Relaxed structures from a DFT study of Zr on Se's site in free-standing monolayer 1T-ZrSe2

They can include metastable forms and reference structures, such as a clean host or a free molecule. Learned potentials proposed many of the starting structures, and made any amorphous part.

A slab (Se71Zr37, charge -2), relaxed in r2SCAN+rVV10:
108
Lattice="22.7573 0 0 -11.3786 19.7084 0 0 0 19" pbc="T T F"
Se 20.718 1.012 7.513
Se 1.983 1.11 7.812
Se 0.056 4.446 7.813
Se 18.837 4.426 7.844
Se 11.353 17.384 7.844
Se 16.993 1.075 7.966
Se 3.854 4.414 7.978
Se -1.918 7.679 8.027
Se -7.585 17.492 8.027
Se 7.532 17.461 7.969
Se 5.733 1.123 8.072
Se 13.262 1.097 8.13
Se 15.13 4.388 8.07
Se 1.944 7.688 8.072
Se 17.056 7.673 8.097
Se -3.807 10.947 8.142
Se -0.008 10.951 8.131
Se -5.698 14.224 8.142
Se 5.686 14.221 8.131
Se 9.469 14.194 8.072
Se 13.276 14.219 8.096
Se -3.796 17.51 8.131
Se 3.769 17.504 8.11
Se 9.49 1.1 8.151
Se 7.588 4.396 8.152
Se 11.366 4.386 8.155
Se 5.705 7.657 8.152
Se 9.483 7.664 8.183
Se 13.263 7.663 8.156
Se 7.586 10.935 8.155
Se 11.372 10.939 8.156
Se 15.161 10.943 8.151
Se 3.801 10.953 8.151
Se -1.904 14.229 8.162
Se 1.89 14.228 8.158
Se -0.009 17.516 8.158
Zr 22.636 0.077 9.127
Zr 20.866 3.142 9.125
Zr 1.933 3.303 9.346
Zr 19.038 0.042 9.417
Zr 3.723 -0.001 9.51
Zr 17.153 3.251 9.53
Zr -0.034 6.509 9.511
Zr 9.498 16.513 9.534
Zr 18.987 6.469 9.583
Zr 13.199 16.495 9.582
Zr 11.39 0 9.717
Zr 15.226 0.013 9.65
Zr 5.695 3.267 9.672
Zr 9.517 3.287 9.72
Zr 13.338 3.27 9.698
Zr 15.202 6.531 9.672
Zr 3.78 6.582 9.673
Zr 7.583 6.568 9.739
Zr 11.397 6.572 9.736
Zr -1.906 9.816 9.685
Zr 1.883 9.836 9.682
Zr 17.067 9.817 9.711
Zr 5.709 9.882 9.719
Zr 9.495 9.868 9.735
Zr 13.282 9.858 9.725
Zr -3.817 13.125 9.72
Zr -0.005 13.134 9.721
Zr 3.799 13.148 9.717
Zr 7.605 13.198 9.7
Zr 11.36 13.184 9.672
Zr 15.137 13.158 9.71
Zr -5.727 16.433 9.686
Zr -1.904 16.423 9.721
Zr 1.92 16.436 9.72
Zr 5.73 16.463 9.652
Zr -3.817 19.706 9.683
Se -1.817 5.218 11.007
Se -9.665 18.811 11.009
Se 3.627 2.206 11.095
Se 19.103 2.233 11.065
Se 1.828 5.323 11.095
Se 9.59 18.71 11.066
Se 15.249 2.19 11.215
Se 17.126 5.417 11.184
Se -3.774 8.661 11.217
Se -0.011 8.656 11.184
Se -7.663 15.394 11.217
Se 7.624 15.393 11.218
Se 11.36 15.406 11.186
Se -5.784 18.656 11.184
Se 5.826 18.692 11.154
Se 7.535 2.184 11.263
Se 11.389 2.189 11.279
Se 5.652 5.452 11.252
Se 9.484 5.464 11.3
Se 13.318 5.459 11.272
Se 3.763 8.718 11.262
Se 15.186 8.732 11.271
Se 7.577 8.765 11.3
Se 11.382 8.761 11.309
Se -5.703 12.036 11.269
Se -1.905 12.006 11.265
Se 1.897 12.021 11.268
Se 5.694 12.052 11.279
Se 9.491 12.088 11.272
Se 13.26 12.07 11.271
Se -3.831 15.34 11.265
Se -0.007 15.325 11.283
Se 3.825 15.353 11.259
Se -1.915 18.625 11.269
Se 1.935 18.629 11.258
Zr 21.569 1.501 11.487

A slab (Se71Zr37, charge -2), relaxed in r2SCAN+rVV10:
108
Lattice="22.7573 0 0 -11.3786 19.7084 0 0 0 19" pbc="T T F"
Se -0.08 4.559 7.462
Se 1.923 0.929 7.913
Se 18.735 4.449 7.889
Se -1.983 7.77 7.935
Se 20.882 0.873 7.969
Se 1.987 7.727 8.037
Se 3.893 4.364 8.062
Se 16.951 7.699 8.126
Se 7.775 4.447 8.194
Se 15.124 10.929 8.239
Se -3.845 11.013 8.152
Se 0.012 11.02 8.155
Se 3.832 10.976 8.24
Se 13.242 14.121 8.207
Se -7.609 17.511 8.235
Se 11.347 17.522 8.207
Se 17.082 1.072 8.267
Se 15.147 4.353 8.293
Se 13.238 7.636 8.315
Se 5.719 7.655 8.277
Se 7.583 10.936 8.334
Se 11.342 10.886 8.296
Se 5.693 14.248 8.321
Se 9.453 14.216 8.291
Se -5.716 14.285 8.26
Se -1.908 14.3 8.266
Se 1.916 14.28 8.296
Se 7.586 17.471 8.27
Se -3.83 17.561 8.34
Se 5.569 1.098 8.395
Se 9.489 1.099 8.388
Se 13.293 1.099 8.385
Se 11.41 4.37 8.389
Se 9.493 7.644 8.354
Se 0.003 17.545 8.352
Se 3.807 17.529 8.351
Zr -1.867 3.288 8.993
Zr 1.62 3.339 9.028
Zr -0.057 6.634 9.338
Zr 5.933 3.436 9.547
Zr 18.915 6.595 9.523
Zr -1.916 9.891 9.65
Zr 19.049 0.004 9.739
Zr 3.723 6.483 9.692
Zr 1.881 9.855 9.714
Zr 13.202 16.36 9.698
Zr 0.077 0.144 9.771
Zr 17.179 3.309 9.756
Zr 15.181 6.567 9.835
Zr 17.06 9.859 9.76
Zr -3.805 13.148 9.794
Zr 11.361 13.121 9.835
Zr 15.158 13.122 9.815
Zr 0.001 13.158 9.803
Zr 9.506 16.438 9.827
Zr -7.798 19.597 9.792
Zr 7.531 0.012 9.918
Zr 15.234 0.003 9.918
Zr 7.607 6.664 9.917
Zr 5.641 9.836 9.858
Zr 13.278 9.838 9.873
Zr 9.488 9.878 9.913
Zr 3.787 13.141 9.871
Zr 7.569 13.131 9.89
Zr -5.72 16.403 9.909
Zr -1.911 16.443 9.894
Zr 1.913 16.436 9.918
Zr 5.72 16.427 9.918
Zr 0.014 19.699 9.94
Zr 9.59 3.271 9.974
Zr 13.364 3.275 9.956
Zr 11.401 6.564 9.96
Se -1.852 5.427 10.947
Se 1.664 5.266 11.029
Se 19.435 2.329 11.133
Se -0.043 8.623 11.134
Se -3.753 8.7 11.209
Se 1.868 1.795 11.281
Se 5.583 5.368 11.302
Se 17.215 5.492 11.289
Se 3.696 8.66 11.316
Se -1.909 11.988 11.318
Se 15.33 2.232 11.445
Se 7.473 2.286 11.388
Zr -0.298 3.299 11.41
Se 15.223 8.753 11.397
Se -5.678 12.017 11.361
Se 1.857 11.986 11.367
Se 5.661 12.017 11.443
Se 13.277 12.038 11.407
Se -7.631 15.284 11.377
Se -3.822 15.31 11.434
Se -0.017 15.307 11.437
Se 11.369 15.292 11.386
Se -9.55 18.354 11.365
Se -5.84 18.676 11.416
Se 5.811 18.667 11.424
Se 9.586 18.722 11.354
Se 11.413 2.186 11.538
Se 9.469 5.487 11.496
Se 13.347 5.492 11.493
Se 7.531 8.749 11.492
Se 11.392 8.773 11.486
Se 9.473 12.043 11.465
Se 3.804 15.314 11.47
Se 7.628 15.343 11.454
Se -1.939 18.631 11.485
Se 1.937 18.621 11.494

A slab (Se71Zr37, charge -2, net moment 2 μB), relaxed in r2SCAN+rVV10:
108
Lattice="22.7573 0 0 -11.3786 19.7084 0 0 0 19" pbc="T T F"
Se 2.023 1.096 7.714
Se 0.063 4.489 7.718
Se 18.647 4.585 7.73
Se 11.398 17.141 7.727
Se 3.888 4.434 7.898
Se -1.952 7.746 7.94
Se -7.543 17.43 7.94
Se 5.777 1.121 7.953
Se 17.035 1.069 7.983
Se 15.057 4.416 8.026
Se 1.961 7.729 7.953
Se 16.973 7.739 8.014
Se 0.008 10.985 8.028
Se 9.455 14.116 8.023
Se 13.293 14.115 8.012
Se -3.758 17.507 8.028
Se 7.547 17.504 7.98
Se 9.511 1.11 8.081
Se 13.263 1.102 8.076
Se 7.601 4.395 8.088
Se 11.35 4.392 8.112
Se 5.709 7.67 8.086
Se 9.468 7.656 8.124
Se 13.224 7.674 8.11
Se 7.583 10.918 8.109
Se 11.361 10.9 8.109
Se 15.141 10.932 8.086
Se -3.832 10.968 8.059
Se 3.82 10.967 8.081
Se -5.693 14.192 8.057
Se -1.895 14.236 8.056
Se 1.907 14.247 8.087
Se 5.688 14.222 8.073
Se 0.016 17.523 8.09
Se 3.789 17.516 8.073
Se 20.981 1.165 8.186
Zr -2.066 3.677 8.983
Zr -11.123 19.367 8.979
Zr 1.996 3.343 9.234
Zr 0.01 6.669 9.404
Zr -7.494 19.667 9.402
Zr 17.034 3.301 9.475
Zr 18.856 6.696 9.532
Zr 13.327 16.267 9.529
Zr 9.477 16.385 9.472
Zr 15.162 0.002 9.616
Zr 5.729 3.27 9.606
Zr 3.801 6.612 9.606
Zr 15.128 6.577 9.645
Zr -1.903 9.895 9.565
Zr 1.897 9.893 9.602
Zr -3.776 13.149 9.636
Zr 11.364 13.098 9.643
Zr 0.001 13.153 9.641
Zr -5.66 16.399 9.565
Zr -1.885 16.418 9.642
Zr 5.686 16.414 9.616
Zr -3.758 19.69 9.602
Zr 7.529 19.675 9.581
Zr 9.499 3.283 9.681
Zr 13.282 3.284 9.672
Zr 7.574 6.563 9.694
Zr 11.356 6.564 9.707
Zr 9.465 9.838 9.707
Zr 13.249 9.841 9.702
Zr 5.696 9.87 9.679
Zr 17.036 9.891 9.665
Zr 3.792 13.145 9.667
Zr 7.588 13.145 9.669
Zr 15.188 13.095 9.665
Zr 1.893 16.421 9.661
Zr 0.005 19.704 9.669
Zr 21.514 1.469 10.886
Se 19.067 2.363 10.946
Se -1.858 5.392 10.927
Se 9.682 18.613 10.944
Se -9.537 18.691 10.925
Se 3.632 2.171 10.966
Se 1.799 5.344 10.967
Se 17.085 5.48 11.114
Se -0.014 8.704 11.104
Se 11.391 15.341 11.113
Se -5.747 18.629 11.105
Se 7.534 2.169 11.207
Se 11.368 2.181 11.242
Se 15.227 2.215 11.172
Se 5.631 5.441 11.202
Se -3.767 8.749 11.18
Se 3.749 8.725 11.207
Se 15.171 8.753 11.236
Se -1.892 12.029 11.196
Se 1.889 12.03 11.223
Se 5.675 12.039 11.242
Se 13.269 12.047 11.235
Se -3.804 15.341 11.194
Se 0.008 15.333 11.235
Se 3.819 15.344 11.221
Se -7.583 15.357 11.179
Se 7.635 15.363 11.171
Se -1.913 18.614 11.224
Se 1.923 18.627 11.222
Se 5.742 18.644 11.212
Se 9.458 5.456 11.267
Se 13.286 5.468 11.258
Se 7.558 8.749 11.266
Se 11.367 8.753 11.286
Se -5.675 12.053 11.251
Se 9.481 12.058 11.256

A slab (Se71Zr37, charge -2), relaxed in HSE06:
108
Lattice="22.7534 0 0 -11.3767 19.705 0 0 0 19" pbc="T T F"
Se 20.704 1.007 7.511
Se 1.977 1.107 7.787
Se 0.051 4.443 7.788
Se 18.852 4.415 7.799
Se 11.353 17.402 7.8
Se 16.994 1.053 7.936
Se 3.829 4.401 7.948
Se 7.514 17.474 7.938
Se 5.729 1.116 8.029
Se 15.138 4.37 8.009
Se -1.917 7.677 7.988
Se 1.935 7.687 8.031
Se 17.061 7.667 8.032
Se 9.457 14.21 8.011
Se 13.274 14.225 8.032
Se -7.582 17.49 7.986
Se 9.489 1.089 8.107
Se 13.262 1.08 8.088
Se 7.58 4.388 8.092
Se 11.363 4.374 8.09
Se 5.694 7.656 8.094
Se 9.475 7.66 8.105
Se 13.263 7.659 8.075
Se -3.8 10.947 8.092
Se 7.573 10.939 8.093
Se 11.368 10.941 8.076
Se 15.167 10.946 8.082
Se -0.008 10.951 8.099
Se 3.791 10.957 8.11
Se -5.692 14.224 8.091
Se -1.9 14.228 8.126
Se 1.887 14.231 8.133
Se 5.671 14.229 8.091
Se -3.792 17.505 8.096
Se -0.004 17.507 8.132
Se 3.766 17.499 8.092
Zr 22.611 0.089 9.139
Zr 20.863 3.116 9.14
Zr 1.894 3.282 9.333
Zr 3.703 0.001 9.467
Zr 19.065 0.06 9.451
Zr 17.198 3.216 9.478
Zr 18.981 6.447 9.527
Zr -0.043 6.49 9.469
Zr 13.179 16.499 9.528
Zr 9.488 16.571 9.481
Zr 15.245 0.018 9.619
Zr 5.68 3.266 9.61
Zr 13.353 3.264 9.627
Zr 15.211 6.509 9.588
Zr 3.772 6.57 9.612
Zr 11.4 6.568 9.645
Zr -1.91 9.808 9.642
Zr 1.879 9.829 9.644
Zr 17.061 9.806 9.645
Zr 9.492 9.873 9.646
Zr 13.28 9.856 9.635
Zr 7.607 13.216 9.63
Zr 11.346 13.203 9.589
Zr 15.127 13.156 9.644
Zr -5.733 16.43 9.64
Zr 5.742 16.478 9.621
Zr -3.821 19.701 9.641
Zr 11.392 0.001 9.68
Zr 9.515 3.284 9.655
Zr 7.579 6.565 9.664
Zr 5.706 9.882 9.658
Zr -3.822 13.119 9.672
Zr -0.006 13.129 9.686
Zr 3.801 13.149 9.682
Zr -1.905 16.419 9.684
Zr 1.924 16.437 9.702
Se 19.087 2.259 11.048
Se -1.83 5.244 10.979
Se 9.604 18.686 11.049
Se -9.645 18.783 10.977
Se 3.633 2.202 11.055
Se 1.828 5.329 11.056
Se 17.111 5.423 11.12
Se -0.014 8.657 11.139
Se 11.357 15.392 11.122
Se -5.781 18.648 11.136
Se 5.806 18.679 11.147
Se 7.533 2.191 11.197
Se 11.386 2.2 11.216
Se 15.239 2.199 11.163
Se 5.653 5.452 11.187
Se 9.485 5.469 11.219
Se 13.311 5.462 11.187
Se -3.787 8.659 11.154
Se 3.769 8.711 11.2
Se 15.17 8.726 11.184
Se 7.584 8.763 11.22
Se 11.378 8.758 11.212
Se -5.714 12.027 11.204
Se -1.913 12.001 11.217
Se 1.894 12.015 11.227
Se 5.703 12.044 11.219
Se 9.49 12.081 11.189
Se 13.247 12.059 11.184
Se -3.836 15.332 11.215
Se -0.014 15.318 11.245
Se 3.825 15.344 11.225
Se -7.666 15.38 11.153
Se 7.628 15.383 11.166
Se -1.92 18.622 11.225
Se 1.928 18.631 11.224
Zr 21.514 1.475 11.489

A slab (Se71Zr37), relaxed in r2SCAN+rVV10:
108
Lattice="22.7573 0 0 -11.3786 19.7084 0 0 0 19" pbc="T T F"
Se 7.75 4.489 7.317
Se -7.599 17.321 7.317
Se 5.637 1.125 7.43
Se 9.522 1.113 7.469
Se 11.418 4.391 7.515
Se -0.148 4.464 7.472
Se 5.674 7.675 7.487
Se 9.506 7.682 7.498
Se 13.29 7.665 7.535
Se 17.067 7.665 7.541
Se 3.746 10.944 7.542
Se 11.388 10.943 7.505
Se 15.178 10.935 7.535
Se 7.576 10.952 7.507
Se -5.68 14.194 7.515
Se 9.474 14.24 7.508
Se 13.272 14.204 7.498
Se 5.659 14.252 7.531
Se -3.789 17.475 7.469
Se 0.015 17.51 7.519
Se 11.362 17.526 7.487
Se 7.567 17.561 7.543
Se 13.303 1.105 7.554
Se 17.078 1.121 7.6
Se 1.921 1.237 7.613
Se 20.829 1.16 7.576
Se 3.682 4.287 7.613
Se 15.196 4.375 7.567
Se 18.953 4.374 7.601
Se -1.898 7.676 7.601
Se 1.824 7.659 7.575
Se -3.777 10.929 7.566
Se -0.018 10.927 7.6
Se -1.891 14.204 7.554
Se 1.881 14.229 7.562
Se 3.789 17.534 7.562
Zr 5.948 3.46 8.698
Zr -7.608 19.396 8.698
Zr 7.586 -0.001 8.947
Zr -0.011 0.027 9.032
Zr 3.763 6.565 9.032
Zr 15.2 0.007 9.145
Zr 19.002 0.046 9.146
Zr 9.6 3.286 9.074
Zr 13.339 3.295 9.122
Zr 1.54 3.49 9.082
Zr -3.776 6.559 9.127
Zr 11.415 6.586 9.101
Zr 15.213 6.569 9.123
Zr 7.617 6.673 9.068
Zr -5.668 9.819 9.123
Zr 1.875 9.799 9.145
Zr 13.298 9.841 9.099
Zr 5.646 9.861 9.055
Zr 9.489 9.884 9.06
Zr -3.77 13.078 9.122
Zr 0.008 13.11 9.144
Zr 3.783 13.127 9.116
Zr 11.356 13.118 9.06
Zr 15.175 13.099 9.101
Zr 7.564 13.151 9.052
Zr -5.632 16.32 9.074
Zr 13.2 16.344 9.068
Zr -1.872 16.414 9.066
Zr 1.914 16.413 9.124
Zr 5.694 16.438 9.117
Zr 9.454 16.458 9.056
Zr 0.021 19.692 9.066
Zr 17.114 3.311 9.183
Zr -1.896 9.801 9.183
Zr -1.892 3.366 9.274
Zr -0.069 6.525 9.273
Se 7.481 2.24 10.47
Se 5.737 5.371 10.515
Se -9.368 18.623 10.515
Se -5.785 18.678 10.47
Se 9.475 5.473 10.612
Se 7.579 8.765 10.64
Se 5.696 12.04 10.647
Se 9.471 12.05 10.637
Se -7.588 15.335 10.612
Se 7.593 15.324 10.647
Se 11.37 15.331 10.64
Se -1.957 18.648 10.59
Se 11.354 2.178 10.66
Se 15.151 2.189 10.721
Se 13.263 5.477 10.679
Se 17.023 5.493 10.737
Se 3.83 8.746 10.667
Se -3.832 8.789 10.737
Se 11.364 8.774 10.65
Se 15.161 8.765 10.687
Se 1.903 12.04 10.699
Se 13.255 12.049 10.65
Se -5.698 12.053 10.678
Se -1.906 12.062 10.721
Se 3.792 15.329 10.682
Se -3.796 15.355 10.66
Se -0.02 15.35 10.673
Se 1.868 18.619 10.673
Se 5.695 18.609 10.7
Se 9.512 18.587 10.668
Se 0.017 2.008 10.805
Se 18.958 2.186 10.789
Se 2.061 5.55 10.805
Se 0 8.767 10.789
Se -2.095 5.589 10.895
Zr -0.016 4.388 11.683

A slab (Se71Zr37), relaxed in HSE06:
108
Lattice="22.7534 0 0 -11.3767 19.705 0 0 0 19" pbc="T T F"
Se 7.75 4.496 7.316
Se -7.602 17.312 7.313
Se 5.63 1.129 7.44
Se 9.517 1.116 7.473
Se 11.414 4.392 7.519
Se -0.151 4.465 7.5
Se 5.661 7.671 7.496
Se 9.501 7.682 7.501
Se 13.286 7.663 7.537
Se 17.07 7.66 7.549
Se 3.737 10.947 7.547
Se 11.383 10.943 7.502
Se 15.175 10.935 7.535
Se 7.569 10.954 7.509
Se -5.681 14.192 7.515
Se 9.466 14.24 7.507
Se 13.266 14.203 7.498
Se 5.651 14.253 7.536
Se -3.791 17.474 7.471
Se 0.011 17.509 7.524
Se 11.355 17.535 7.495
Se 7.556 17.564 7.547
Se 13.297 1.106 7.56
Se 17.07 1.122 7.609
Se 1.921 1.246 7.625
Se 20.817 1.165 7.583
Se 3.674 4.28 7.626
Se 15.191 4.374 7.572
Se 18.947 4.368 7.607
Se -1.894 7.68 7.605
Se 1.815 7.662 7.581
Se -3.777 10.93 7.569
Se -0.021 10.929 7.606
Se -1.894 14.205 7.558
Se 1.876 14.23 7.568
Se 3.783 17.534 7.569
Zr 5.95 3.472 8.695
Zr -7.616 19.383 8.694
Zr 7.578 0.003 8.946
Zr -0.015 0.066 9.035
Zr 3.728 6.549 9.034
Zr 5.634 9.857 9.05
Zr 7.556 13.154 9.049
Zr 9.45 16.467 9.048
Zr 9.597 3.29 9.074
Zr 13.335 3.297 9.125
Zr 1.527 3.495 9.123
Zr -3.742 6.54 9.127
Zr 11.413 6.588 9.101
Zr 15.219 6.569 9.12
Zr 7.609 6.679 9.064
Zr -5.664 9.81 9.119
Zr 1.868 9.796 9.149
Zr 13.294 9.841 9.092
Zr 9.482 9.886 9.055
Zr -3.771 13.076 9.122
Zr 0.003 13.112 9.148
Zr 3.776 13.127 9.12
Zr 11.347 13.117 9.053
Zr 15.17 13.096 9.099
Zr -5.635 16.316 9.071
Zr 13.188 16.342 9.06
Zr -1.877 16.415 9.067
Zr 1.907 16.413 9.129
Zr 5.688 16.439 9.121
Zr 0.014 19.691 9.067
Zr 15.192 0.008 9.15
Zr 18.997 0.053 9.151
Zr 17.113 3.313 9.186
Zr -1.898 9.797 9.184
Zr -1.884 3.377 9.304
Zr -0.075 6.513 9.301
Se 7.476 2.247 10.464
Se 5.736 5.372 10.508
Se -9.369 18.618 10.507
Se -5.793 18.673 10.463
Se 9.471 5.477 10.606
Se 7.574 8.769 10.633
Se 11.359 8.777 10.643
Se 5.694 12.038 10.64
Se 13.248 12.048 10.641
Se 9.467 12.051 10.629
Se -7.593 15.332 10.603
Se 7.591 15.323 10.64
Se 11.362 15.33 10.631
Se -1.963 18.648 10.588
Se 11.346 2.182 10.659
Se 15.141 2.192 10.721
Se 13.258 5.482 10.673
Se 17.019 5.494 10.732
Se 3.825 8.746 10.662
Se -3.833 8.788 10.73
Se 15.156 8.766 10.678
Se 1.899 12.042 10.698
Se -5.703 12.051 10.671
Se -1.912 12.064 10.718
Se 3.787 15.328 10.683
Se -3.801 15.355 10.657
Se -0.027 15.351 10.673
Se 1.86 18.619 10.674
Se 5.689 18.607 10.699
Se 9.508 18.586 10.662
Se 0 2.01 10.815
Se 18.94 2.185 10.796
Se 2.05 5.562 10.814
Se -0.007 8.777 10.794
Se -2.095 5.589 10.905
Zr -0.019 4.388 11.687

A slab (Se71Zr37, charge +2, net moment 2 μB), relaxed in HSE06:
108
Lattice="22.7534 0 0 -11.3767 19.705 0 0 0 19" pbc="T T F"
Se 20.738 1.099 7.683
Se -0.04 4.476 7.705
Se 11.361 17.118 7.718
Se 4.109 4.568 7.762
Se 16.969 1.134 7.947
Se 18.835 4.452 7.872
Se -1.974 7.726 7.942
Se 1.968 7.731 7.926
Se 7.565 17.424 7.923
Se 5.714 1.088 8.014
Se -0.01 10.982 8.007
Se 9.469 14.101 8.038
Se 13.285 14.084 8.027
Se 1.895 14.238 8.045
Se -7.556 17.527 7.986
Se 3.76 17.512 8.014
Se 9.491 1.127 8.1
Se 13.242 1.124 8.083
Se 7.691 4.422 8.077
Se 15.142 4.403 8.099
Se 5.798 7.728 8.054
Se 17.03 7.664 8.091
Se 7.628 10.919 8.122
Se 11.389 10.884 8.147
Se 15.159 10.905 8.128
Se -3.83 10.96 8.064
Se 3.848 10.963 8.052
Se -5.704 14.213 8.07
Se -1.912 14.242 8.061
Se 5.705 14.18 8.051
Se -3.793 17.523 8.06
Se -0.013 17.533 8.07
Se 1.774 1.176 8.24
Se 11.393 4.399 8.155
Se 9.53 7.665 8.165
Se 13.272 7.653 8.17
Zr 11.124 19.361 8.941
Zr 2.07 3.68 9.001
Zr 20.727 3.36 9.168
Zr -0.015 6.665 9.358
Zr 13.266 16.341 9.436
Zr 7.502 19.671 9.353
Zr 5.761 3.326 9.518
Zr 3.892 6.708 9.534
Zr 1.894 9.901 9.529
Zr 9.428 16.262 9.523
Zr 5.656 16.403 9.531
Zr 7.611 0.002 9.61
Zr 17.022 3.272 9.598
Zr -3.806 6.616 9.596
Zr -1.899 9.887 9.57
Zr -3.788 13.135 9.634
Zr 3.779 13.149 9.611
Zr -0.005 13.158 9.603
Zr -5.683 16.388 9.594
Zr -1.902 16.425 9.627
Zr 1.88 16.418 9.611
Zr -7.492 19.662 9.573
Zr 3.765 19.691 9.58
Zr 9.501 3.285 9.716
Zr 13.262 3.286 9.696
Zr 7.64 6.588 9.705
Zr 15.18 6.562 9.711
Zr 13.291 9.829 9.739
Zr 5.72 9.891 9.675
Zr 17.054 9.866 9.676
Zr 7.572 13.093 9.673
Zr 11.392 13.075 9.67
Zr 15.171 13.126 9.675
Zr 0.003 19.7 9.654
Zr 11.404 6.565 9.759
Zr 9.508 9.837 9.75
Zr 1.241 1.404 10.923
Se 19.137 2.176 10.919
Se -1.797 5.333 10.918
Se 1.853 5.408 10.907
Se -9.687 18.574 10.931
Se 9.546 18.703 10.881
Se 3.662 2.365 10.977
Se 5.648 5.475 11.136
Se 0.016 8.699 11.058
Se -7.63 15.359 11.134
Se 11.374 15.353 11.102
Se 5.76 18.628 11.06
Se 7.527 2.2 11.179
Se 15.235 2.155 11.187
Se 17.14 5.433 11.181
Se -3.731 8.724 11.176
Se 3.756 8.753 11.156
Se -5.663 12.039 11.225
Se -1.884 12.029 11.172
Se 1.887 12.026 11.153
Se 5.664 12.059 11.229
Se -3.814 15.343 11.186
Se 0 15.326 11.182
Se 3.809 15.346 11.156
Se 7.585 15.363 11.151
Se -5.734 18.63 11.188
Se -1.92 18.612 11.2
Se 1.921 18.605 11.184
Se 11.395 2.166 11.254
Se 13.31 5.447 11.288
Se 9.473 5.463 11.29
Se 15.21 8.747 11.276
Se 7.569 8.761 11.271
Se 11.396 8.752 11.317
Se 9.48 12.056 11.259
Se 13.281 12.058 11.26

A slab (Se71Zr37, charge +1, net moment 3 μB), relaxed in HSE06:
108
Lattice="22.7534 0 0 -11.3767 19.705 0 0 0 19" pbc="T T F"
Se -0.424 4.681 7.43
Se 20.804 1.075 7.787
Se 4.253 4.538 7.75
Se 18.7 4.528 7.917
Se 16.961 1.135 8.02
Se 1.941 7.607 8.046
Se 11.428 17.288 8.049
Se 5.732 1.058 8.139
Se -2.053 7.778 8.074
Se 7.586 17.41 8.051
Se 3.771 17.486 8.108
Se 9.518 1.11 8.196
Se 13.247 1.138 8.176
Se 1.955 1.241 8.237
Se 7.737 4.438 8.215
Se 15.104 4.468 8.221
Se 5.806 7.702 8.212
Se -0.033 10.934 8.172
Se 3.848 10.902 8.197
Se -1.93 14.2 8.246
Se 1.895 14.184 8.18
Se 5.719 14.153 8.205
Se -3.79 17.484 8.217
Se -0.008 17.499 8.178
Zr 1.838 3.844 8.303
Se 11.418 4.455 8.285
Se 16.965 7.748 8.28
Se 7.633 10.917 8.334
Se -3.863 10.965 8.302
Se -5.726 14.199 8.349
Se 9.517 14.153 8.294
Se -7.572 17.49 8.277
Se 9.526 7.713 8.371
Se 13.249 7.734 8.395
Se 11.393 10.972 8.437
Se 15.125 10.988 8.425
Se 13.282 14.248 8.416
Zr 20.625 3.4 9.11
Zr 11.215 19.529 9.239
Zr -0.131 6.632 9.419
Zr 7.503 19.694 9.434
Zr 5.799 3.259 9.629
Zr 3.903 6.553 9.592
Zr 16.972 3.285 9.678
Zr 18.876 6.64 9.717
Zr 1.898 9.82 9.658
Zr 3.781 13.117 9.749
Zr 1.891 16.398 9.715
Zr 5.652 16.401 9.662
Zr 9.415 16.363 9.735
Zr -3.693 19.681 9.741
Zr 0.036 19.691 9.749
Zr 3.771 19.686 9.657
Zr 9.53 3.284 9.814
Zr 13.252 3.288 9.812
Zr -1.924 9.891 9.781
Zr 0.009 13.119 9.758
Zr -5.649 16.429 9.83
Zr -1.865 16.395 9.779
Zr -7.423 19.68 9.789
Zr 7.649 6.57 9.873
Zr 15.143 6.586 9.903
Zr 5.698 9.846 9.863
Zr 17.032 9.897 9.94
Zr 7.57 13.112 9.862
Zr -3.793 13.153 9.881
Zr -9.476 16.48 9.89
Zr 11.401 6.584 9.951
Zr 9.491 9.863 9.989
Zr 13.268 9.878 10.028
Zr -7.589 13.179 10.005
Zr 11.38 13.154 9.993
Zr 1.622 2.109 10.738
Se 1.743 4.92 10.673
Se 19.12 2.222 10.949
Se -1.834 5.276 10.959
Se 9.5 18.78 11.04
Se 5.758 18.657 11.15
Se 0.013 8.587 11.177
Se -9.682 18.977 11.18
Se 15.233 2.145 11.288
Se 7.616 2.185 11.292
Se 5.601 5.424 11.25
Se 17.121 5.421 11.314
Se 3.723 8.62 11.257
Se 1.896 11.956 11.283
Se 0.035 15.307 11.327
Se 3.808 15.327 11.283
Se 7.555 15.403 11.325
Se -1.863 18.615 11.328
Se 1.944 18.595 11.275
Se 11.419 2.149 11.369
Se 4.103 2.153 11.383
Se 9.468 5.438 11.447
Se -3.747 8.69 11.379
Se -1.853 12.013 11.374
Se 5.645 12.042 11.388
Se -3.753 15.358 11.406
Se 11.32 15.466 11.413
Se -5.618 18.631 11.379
Se 13.294 5.435 11.456
Se 7.541 8.732 11.471
Se 15.195 8.742 11.524
Se -5.653 12.065 11.506
Se 9.436 12.09 11.507
Se -7.594 15.445 11.467
Se 11.366 8.749 11.558
Se 13.263 12.096 11.57
